Relaxed crystal structures

TlCr4VS8 (Cm), relaxed in r2SCAN:
{"group": "Cm", "cell": {"a": 17.878, "b": 3.47, "c": 8.693, "beta": 105.15}, "sites": [["Tl", "2a", 0, 0, 0], ["Cr", "2a", 0.1524, 0, 0.4707], ["Cr", "2a", 0.1954, 0, 0.8223], ["Cr", "2a", 0.4889, 0, 0.4891], ["Cr", "2a", 0.7869, 0, 0.156], ["V", "2a", 0.8374, 0, 0.5171], ["S", "2a", 0.0663, 0, 0.6372], ["S", "2a", 0.2539, 0, 0.3326], ["S", "2a", 0.3195, 0, 0.0016], ["S", "2a", 0.4089, 0, 0.6726], ["S", "2a", 0.578, 0, 0.3225], ["S", "2a", 0.6616, 0, 0.9764], ["S", "2a", 0.7309, 0, 0.6481], ["S", "2a", 0.9164, 0, 0.3311]]}

HgCr2S4 (Fd-3m), relaxed in r2SCAN:
{"group": "Fd-3m", "origin": 2, "cell": {"a": 10.295}, "sites": [["Hg", "8a", 0.125, 0.125, 0.125], ["Cr", "16d", 0.5, 0.5, 0.5], ["S", "32e", 0.2658, 0.2658, 0.2658]]}

Cr2GeS4 (Ima2), relaxed in r2SCAN:
{"group": "Ima2", "cell": {"a": 7.102, "b": 10.08, "c": 7.319}, "sites": [["Ge", "4b", 0.25, 0.7799, 0.04], ["Cr", "4b", 0.25, 0.2594, 0.0019], ["Cr", "4a", 0, 0, 0.7389], ["S", "4b", 0.25, 0.0127, 0.9691], ["S", "4b", 0.25, 0.0064, 0.5176], ["S", "8c", 0.5198, 0.7408, 0.2445]]}

CuCr5S8 (Cm), relaxed in r2SCAN:
{"group": "Cm", "cell": {"a": 11.92, "b": 6.969, "c": 8.327, "beta": 136.67}, "sites": [["Cr", "2a", 0, 0, 0], ["Cr", "2a", 0.2397, 0, 0.5059], ["Cr", "2a", 0.7235, 0, 0.4549], ["Cr", "4b", 0.4969, 0.2615, 0.4914], ["Cu", "2a", 0.606, 0, 0.8825], ["S", "2a", 0.2938, 0, 0.2744], ["S", "2a", 0.7974, 0, 0.2634], ["S", "4b", 0.5353, 0.2588, 0.2436], ["S", "2a", 0.6997, 0, 0.7216], ["S", "2a", 0.1941, 0, 0.7338], ["S", "4b", 0.4411, 0.2638, 0.7271]]}

CuCr4VS8 (Cm), relaxed in r2SCAN:
{"group": "Cm", "cell": {"a": 11.946, "b": 6.987, "c": 8.341, "beta": 136.77}, "sites": [["V", "2a", 0, 0, 0], ["Cr", "2a", 0.2365, 0, 0.5069], ["Cr", "2a", 0.7203, 0, 0.4563], ["Cr", "4b", 0.494, 0.2599, 0.4914], ["Cu", "2a", 0.6043, 0, 0.8844], ["S", "2a", 0.2919, 0, 0.2747], ["S", "2a", 0.795, 0, 0.2654], ["S", "4b", 0.5321, 0.2601, 0.2442], ["S", "2a", 0.6957, 0, 0.7214], ["S", "2a", 0.192, 0, 0.7351], ["S", "4b", 0.4374, 0.2618, 0.7241]]}

CuCr4VS8 (P3m1), relaxed in r2SCAN:
{"group": "P3m1", "cell": {"a": 6.936, "c": 5.782}, "sites": [["V", "1a", 0, 0, 0.5], ["Cr", "1a", 0, 0, 0.0125], ["Cr", "3d", 0.498, 0.502, 0.0067], ["Cu", "1c", "2/3", "1/3", 0.5943], ["S", "1c", "2/3", "1/3", 0.2181], ["S", "3d", 0.1634, 0.8366, 0.2428], ["S", "1b", "1/3", "2/3", 0.7905], ["S", "3d", 0.838, 0.162, 0.7655]]}

CuCr3V2S8 (Cm), relaxed in r2SCAN:
{"group": "Cm", "cell": {"a": 11.905, "b": 6.979, "c": 8.362, "beta": 136.73}, "sites": [["V", "2a", 0, 0, 0], ["V", "2a", 0.2329, 0, 0.4987], ["Cr", "2a", 0.7124, 0, 0.4464], ["Cr", "4b", 0.4923, 0.2608, 0.4876], ["Cu", "2a", 0.594, 0, 0.8763], ["S", "2a", 0.2929, 0, 0.2732], ["S", "2a", 0.7902, 0, 0.2588], ["S", "4b", 0.5245, 0.2593, 0.2349], ["S", "2a", 0.6921, 0, 0.7161], ["S", "2a", 0.1917, 0, 0.7335], ["S", "4b", 0.4348, 0.2634, 0.7193]]}

InCr3V2S8 (Cm), relaxed in r2SCAN:
{"group": "Cm", "cell": {"a": 17.926, "b": 3.445, "c": 8.637, "beta": 104.72}, "sites": [["In", "2a", 0.03, 0, 0.015], ["V", "2a", 0.1709, 0, 0.4885], ["V", "2a", 0.8639, 0, 0.5487], ["Cr", "2a", 0.2212, 0, 0.8505], ["Cr", "2a", 0.5165, 0, 0.5177], ["Cr", "2a", 0.8133, 0, 0.1851], ["S", "2a", 0.0911, 0, 0.6741], ["S", "2a", 0.2807, 0, 0.3658], ["S", "2a", 0.3453, 0, 0.0276], ["S", "2a", 0.4361, 0, 0.7038], ["S", "2a", 0.5984, 0, 0.3335], ["S", "2a", 0.6878, 0, 1.0084], ["S", "2a", 0.754, 0, 0.6722], ["S", "2a", 0.9425, 0, 0.3615]]}

NaCr3V2S8 (Cm), relaxed in r2SCAN:
{"group": "Cm", "cell": {"a": 17.986, "b": 3.46, "c": 8.521, "beta": 105.67}, "sites": [["Na", "2a", 0.03, 0, 0.015], ["V", "2a", 0.1497, 0, 0.4905], ["V", "2a", 0.8474, 0, 0.5693], ["Cr", "2a", 0.2022, 0, 0.8599], ["Cr", "2a", 0.4971, 0, 0.528], ["Cr", "2a", 0.7936, 0, 0.198], ["S", "2a", 0.0729, 0, 0.6808], ["S", "2a", 0.2624, 0, 0.3807], ["S", "2a", 0.3258, 0, 0.0409], ["S", "2a", 0.4217, 0, 0.7277], ["S", "2a", 0.5754, 0, 0.3326], ["S", "2a", 0.6679, 0, 1.0175], ["S", "2a", 0.7345, 0, 0.6817], ["S", "2a", 0.922, 0, 0.3757]]}

NaCr4VS8 (Cm), relaxed in r2SCAN:
{"group": "Cm", "cell": {"a": 17.996, "b": 3.458, "c": 8.479, "beta": 106.41}, "sites": [["Na", "2a", 0.032, 0, 0.015], ["Cr", "2a", 0.1656, 0, 0.4964], ["Cr", "2a", 0.212, 0, 0.8617], ["Cr", "2a", 0.5051, 0, 0.524], ["V", "2a", 0.8003, 0, 0.1795], ["Cr", "2a", 0.8545, 0, 0.5569], ["S", "2a", 0.0843, 0, 0.6717], ["S", "2a", 0.2713, 0, 0.3726], ["S", "2a", 0.34, 0, 0.032], ["S", "2a", 0.4289, 0, 0.7167], ["S", "2a", 0.5887, 0, 0.3412], ["S", "2a", 0.6715, 0, 0.0091], ["S", "2a", 0.7468, 0, 0.6825], ["S", "2a", 0.9299, 0, 0.3702]]}

AgCr3V2S8 (Cm), relaxed in r2SCAN:
{"group": "Cm", "cell": {"a": 18.005, "b": 3.459, "c": 8.494, "beta": 106.42}, "sites": [["Ag", "2a", 0.025, 0.5, 0.015], ["V", "2a", 0.1535, 0, 0.4867], ["V", "2a", 0.8529, 0, 0.5719], ["Cr", "2a", 0.2064, 0, 0.8579], ["Cr", "2a", 0.5017, 0, 0.5274], ["Cr", "2a", 0.7977, 0, 0.1983], ["S", "2a", 0.0782, 0, 0.6772], ["S", "2a", 0.2673, 0, 0.382], ["S", "2a", 0.3302, 0, 0.0422], ["S", "2a", 0.4288, 0, 0.7332], ["S", "2a", 0.5774, 0, 0.328], ["S", "2a", 0.6722, 0, 0.0132], ["S", "2a", 0.7389, 0, 0.6794], ["S", "2a", 0.9258, 0, 0.377]]}

KCr3V2S8 (C2/m), relaxed in r2SCAN:
{"group": "C2/m", "cell": {"a": 17.865, "b": 3.473, "c": 8.654, "beta": 104.7}, "sites": [["K", "2a", 0, 0, 0], ["Cr", "2d", 0, 0.5, 0.5], ["Cr", "4i", 0.2041, 0, 0.8332], ["V", "4i", 0.1536, 0, 0.4697], ["S", "4i", 0.0742, 0, 0.6554], ["S", "4i", 0.2632, 0, 0.3459], ["S", "4i", 0.329, 0, 0.0108], ["S", "4i", 0.418, 0, 0.6839]]}
